Relaxed structures: amorphous Si50P26Al24 oxide

A learned potential made each cell by melting and quenching, and DFT then relaxed it at 0 K.

A cell of the glass, with its volume free (Al8O66P8Si17), relaxed in r2SCAN+rVV10:
99
Lattice="11.3426 0 0 0 11.3426 0 0 0 11.3426" pbc="T T T"
O 6.06 6.263 0.048
O 0.667 0.94 0.598
O 10.72 3.315 0.582
O 1.805 7.797 0.656
P 3.248 7.323 0.752
Si 7.235 6.962 0.899
O 10.594 8.08 0.928
Si 0.627 8.907 1.014
O 3.898 3.495 1.147
P 11.027 4.725 1.07
O 1.169 4.902 1.274
O 4.038 8.57 1.253
Si 8.154 1.918 1.361
O 6.64 8.387 1.473
Al 11.029 1.902 1.591
O 6.869 0.874 1.714
O 7.794 3.383 1.745
O 3.456 6.214 1.724
O 9.456 1.211 1.913
Al 2.809 4.522 1.952
O 7.691 6.138 2.159
O 10.177 5.004 2.308
Si 5.31 8.761 2.269
O 0.825 9.565 2.45
O 5.359 10.413 2.465
Al 8.455 4.685 2.663
P 6.436 0.054 2.918
O 0.306 2.523 3.116
O 7.669 10.487 3.338
O 2.582 4.352 3.625
O 0.61 0.211 3.675
O 5.087 8.088 3.695
Si 0.248 9.885 3.995
O 5.988 0.877 4.082
P 0.534 1.598 4.302
O 7.991 4.202 4.269
O 11.11 8.355 4.325
O 9.943 10.508 4.315
O 5.795 5.699 4.613
P 8.513 10.371 4.686
O 3.253 6.557 4.834
Si 4.792 6.946 4.849
Si 2.288 5.199 4.942
O 1.738 1.937 5.122
O 0.725 5.673 5.05
O 10.605 1.665 5.242
Si 7.22 5.215 5.206
O 8.174 8.984 5.218
O 8.246 6.479 5.343
O 1.272 10.066 5.397
Al 0.134 7.191 5.509
O 7.969 0.053 5.643
Al 6.292 0.718 5.847
O 2.681 4.371 6.263
O 5.216 7.598 6.274
Si 8.469 7.742 6.256
O 5.149 10.995 6.51
Al 2.003 2.85 6.65
O 1.422 7.822 6.556
O 7.001 4.695 6.75
P 1.546 9.324 6.72
O 6.57 2.108 6.765
Si 10.396 2.258 6.765
O 9.074 3.153 6.802
O 10.036 7.748 6.762
Si 7.529 3.264 7.248
O 2.956 9.677 7.156
O 0.361 2.933 7.294
O 7.493 7.871 7.523
O 2.901 1.771 7.614
O 9.957 0.932 7.701
Si 5.865 7.784 7.737
Si 4.371 10.336 7.736
O 0.493 9.711 7.77
Al 10.46 8.715 8.248
O 5.29 9.153 8.348
O 9.216 10.009 8.4
P 9.362 0.106 8.821
O 5.547 6.626 8.788
O 7.611 3.135 8.929
O 3.948 11.227 8.992
O 7.872 0.636 9.1
Si 2.853 1.109 9.056
O 1.375 0.443 9.36
O 10.482 7.71 9.607
P 7.304 1.963 9.874
O 4.707 4.482 9.981
O 10.209 0.227 10.085
Si 5.033 6.005 10.18
O 5.888 1.927 10.315
O 3.156 2.054 10.274
Si 0.497 0.085 10.637
O 3.697 6.948 10.667
Al 4.359 3.059 10.91
O 8.265 1.957 11.048
Si 10.006 7.199 11.04
O 0.675 9.878 11.064
O 8.405 7.266 11.163
O 10.561 5.667 11.252

A cell of the glass, with its volume free (Al8O64P8Si16), relaxed in r2SCAN+rVV10:
96
Lattice="11.0149 0 0 0 11.0149 0 0 0 11.0149" pbc="T T T"
O 2.415 3.028 0.035
O 7.558 4.966 0.018
Al 9.333 10.321 0.011
O 5.134 4.027 0.365
O 10.314 8.904 0.489
O 3.775 1.054 0.729
O 9.508 6.555 0.658
O 4.746 7.42 0.733
Al 3.495 4.219 0.818
O 2.814 5.834 0.775
P 2.509 1.921 1.096
Si 8.529 5.345 1.202
P 10.131 7.755 1.43
O 8.456 10.706 1.481
O 1.388 1.202 1.653
O 9.529 4.165 1.738
P 3.645 6.799 1.655
O 0.344 7.278 2.143
O 3.123 3.06 2.246
O 2.882 7.982 2.174
O 9.225 1.853 2.356
O 7.728 5.941 2.477
O 9.076 8.154 2.528
P 8.46 0.521 2.724
O 4.306 5.874 2.661
P 9.545 3.263 3.025
Al 1.441 8.322 3.119
O 0.621 9.83 3.115
O 7.058 0.818 3.162
O 6.532 8.181 3.151
Si 7.887 7.327 3.266
O 0.05 3.196 3.425
O 4.901 9.885 3.722
O 4.244 1.353 3.78
Si 3.678 2.805 3.834
O 9.261 10.872 3.842
Al 5.625 0.445 4.135
O 8.63 3.636 4.089
O 4.67 3.931 4.258
P 5.49 8.614 4.265
Si 10.838 10.491 4.324
Al 4.498 5.658 4.52
O 4.549 7.486 4.512
O 0.446 0.923 4.723
O 1.714 7.785 4.699
Si 0.696 2.486 4.785
O 8.256 7.169 4.843
O 2.352 2.755 4.923
O 2.909 5.534 5.324
O 6.339 5.654 5.398
O 6.295 8.905 5.516
O 10.688 9.523 5.563
O 6.163 0.524 5.745
Si 1.785 6.592 5.726
O 0.156 6.014 5.75
O 10.997 3.165 6.046
P 7.512 6.365 5.987
O 8.765 5.516 6.482
O 8.398 10.372 6.746
Al 3.097 2.604 6.896
P 10.191 6.127 6.938
Si 7.089 0.211 6.98
O 4.772 2.977 7.112
Al 9.894 9.522 7.077
O 2.849 0.911 7.17
O 7.161 7.213 7.202
O 4.301 8.13 7.248
Al 5.941 8.504 7.197
O 1.927 6.996 7.299
O 9.991 7.543 7.426
Si 0.325 3.5 7.612
O 1.917 3.581 7.711
O 7.033 1.542 7.913
O 10.637 5.024 7.941
Si 2.895 8.078 8
O 2.086 9.476 7.954
O 6.291 10.097 8.029
O 10.539 10.608 8.234
Si 5.804 2.564 8.269
Si 2.499 10.976 8.413
O 10.633 2.375 8.516
O 6.55 3.802 8.991
Si 10.877 0.869 9.15
O 1.47 0.729 9.399
O 3.741 10.649 9.436
O 4.892 1.944 9.482
O 3.277 7.629 9.537
O 5.883 8.376 9.624
O 5.366 5.93 9.667
Si 6.624 9.814 9.669
O 8.168 9.672 9.918
Si 4.75 7.334 10.108
Si 6.134 4.644 10.294
Si 4.565 0.655 10.356
O 10.08 0.749 10.528
O 5.936 10.861 10.691

A cell of the glass, with its volume free (Al8O64P8Si16), relaxed in r2SCAN+rVV10:
96
Lattice="11.0856 0 0 0 11.0856 0 0 0 11.0856" pbc="T T T"
O 8.181 1.776 0.014
O 6.613 3.983 0.013
Al 7.162 0.364 0.075
O 3.68 0.517 0.127
O 3.865 4.725 0.08
Si 2.335 7.744 0.122
O 9.134 4.22 0.162
O 0.72 7.509 0.325
Si 2.3 10.807 0.511
Si 7.925 3.246 0.613
O 7.098 9.725 0.659
O 5.952 1.085 1.155
O 0.318 4.563 1.233
O 3.058 7.029 1.336
O 7.743 5.978 1.802
O 5.909 7.778 1.833
Al 3.54 5.464 1.871
P 6.742 9.069 1.994
O 5.303 5.355 2.092
O 2.03 10.765 2.057
O 7.779 3.177 2.283
O 2.62 3.902 2.251
P 6.463 6.282 2.423
O 8.036 0.379 2.522
Si 6.406 0.574 2.581
O 5.831 10.121 2.8
O 7.918 8.748 2.87
Al 1.207 0.207 3.449
O 10.577 0.373 3.403
P 2.032 3.363 3.518
O 1.764 1.908 3.58
O 6.229 1.76 3.711
P 7.463 2.769 3.733
O 3.313 5.983 3.683
Si 9.068 0.42 3.825
O 6.465 6.493 3.954
O 0.808 4.172 4.102
O 8.659 2.006 4.333
O 3.154 3.652 4.632
O 7.075 3.911 4.587
Al 7.999 8.794 4.645
O 1.75 10.286 4.752
P 3.391 5.213 4.949
O 8.557 10.432 4.886
O 8.979 7.481 5.092
Al 6.437 5.388 5.322
O 6.466 8.655 5.508
Si 0.72 4.732 5.666
O 4.677 5.226 5.703
O 4.046 9.117 5.688
O 2.163 5.574 5.856
O 10.473 5.52 6.008
Si 2.715 10.046 5.959
O 3.402 0.458 6.218
Si 9.908 7.045 6.283
O 0.219 7.892 6.308
P 5.336 8.764 6.498
O 0.872 3.467 6.648
O 7.032 5.586 6.887
O 5.534 1.491 7.119
O 3.343 2.686 7.238
P 4.037 1.33 7.284
O 5.036 7.495 7.264
O 2.018 9.506 7.314
O 5.656 9.902 7.464
O 10.557 10.081 7.512
O 8.208 0.504 7.601
Si 0.545 8.857 7.556
O 9.177 7.32 7.715
Al 6.554 0.237 7.905
Si 1.866 3.148 7.879
Al 6.102 6.316 8.114
Si 9.36 10.758 8.352
O 3.765 0.645 8.645
O 1.269 1.825 8.573
O 2.217 4.397 8.777
O 0.426 7.973 8.903
O 5.06 5.164 9.112
Si 8.446 7.903 9.067
O 8.486 9.562 9.073
O 6.977 7.331 9.2
O 10.078 0.667 9.411
Al 3.265 5.464 9.603
O 6.092 0.384 9.694
Si 0.31 1.479 9.84
O 2.807 7.062 9.81
O 4.757 2.63 9.921
Si 4.583 1.044 10.039
O 10.899 5.436 9.982
Si 10.908 7.108 10.157
O 9.361 7.491 10.338
O 11.028 2.967 10.384
Si 5.189 4.103 10.421
O 1.106 0.561 10.873
O 2.541 9.337 11.003
P 10.679 4.322 11.084

A cell of the glass, with its volume free (Al8O64P8Si16), relaxed in r2SCAN+rVV10:
96
Lattice="10.9431 0 0 0 10.9431 0 0 0 10.9431" pbc="T T T"
O 10.03 9.521 0.086
O 0.958 0.38 0.209
Si 1.502 1.916 0.239
O 3.116 1.916 0.485
Si 8.741 2.029 0.617
O 1.937 4.709 0.74
O 3.896 8.552 0.684
O 7.151 2.157 0.979
O 9.341 6.726 0.963
Si 0.294 10.057 1.009
Si 3.967 0.751 1.181
O 5.811 6.406 1.209
O 1.325 8.81 1.15
Si 6.629 4.952 1.641
O 1.003 2.523 1.73
Si 2.789 9.035 1.769
O 9.396 1.878 2.047
O 3.067 10.619 2.018
O 5.001 1.32 2.257
Si 6.308 2.225 2.355
O 5.805 3.798 2.413
Al 1.329 4.342 2.439
O 7.998 5.078 2.394
Si 9.431 5.951 2.386
O 10.891 10.599 2.463
O 10.618 4.873 2.551
Al 10.91 1.372 2.664
O 2.089 5.934 2.99
O 2.912 8.271 3.187
O 7.077 1.654 3.679
O 9.309 6.894 3.696
P 2.179 7.095 3.919
O 2.2 3.534 3.965
O 0.414 1.541 4.349
O 0.878 7.595 4.496
Si 7.565 1.08 5.087
O 3.122 6.809 5.076
Al 10.209 7.239 5.117
O 9.169 0.995 5.257
P 2.776 3.134 5.293
O 3.3 1.702 5.395
O 4.214 3.999 5.359
O 10.164 3.27 5.53
O 7.046 10.499 5.466
P 10.542 1.683 5.604
O 5.225 8.856 5.755
O 5.484 6.144 6.017
O 10.366 5.683 6.116
O 6.995 2.059 6.224
Al 4.252 7.476 6.16
O 9.768 8.388 6.341
O 1.935 3.528 6.508
O 8.232 4.418 6.473
P 9.794 4.384 6.545
P 4.808 4.87 6.492
P 6.07 9.868 6.501
O 2.716 10.158 6.84
Al 3.556 0.742 6.92
O 0.178 1.335 6.894
O 5.253 0.033 7.113
Si 7.229 3.304 7.178
O 5.799 4.035 7.318
O 3.7 5.268 7.394
O 6.924 9.055 7.552
O 3.33 7.727 7.714
Si 10.172 8.723 7.86
O 10.193 3.889 7.961
O 0.853 8.593 7.987
Si 2.357 9.113 7.981
O 3.281 1.874 8.155
Al 2.006 2.994 8.352
O 9.691 10.21 8.42
O 7.867 2.927 8.585
Al 3.296 6.223 8.816
O 9.492 7.774 8.968
O 2.224 4.686 9.145
Si 6.763 8.69 9.185
Si 9.033 3.881 9.266
O 8.597 5.385 9.303
O 5.19 8.869 9.343
O 2.778 9.66 9.455
O 4.804 6.002 9.741
O 1.074 2.572 9.796
O 6.936 7.193 9.941
Si 9.136 10.316 9.945
O 7.624 9.704 10.021
O 0.093 5.554 10.167
Al 9.564 6.55 10.196
O 2.276 6.762 10.179
Si 4.118 9.52 10.335
P 1.562 5.414 10.409
O 8.961 0.872 10.464
P 6.008 6.132 10.6
O 9.329 3.31 10.731
O 6.681 4.745 10.882
O 4.705 10.905 10.908
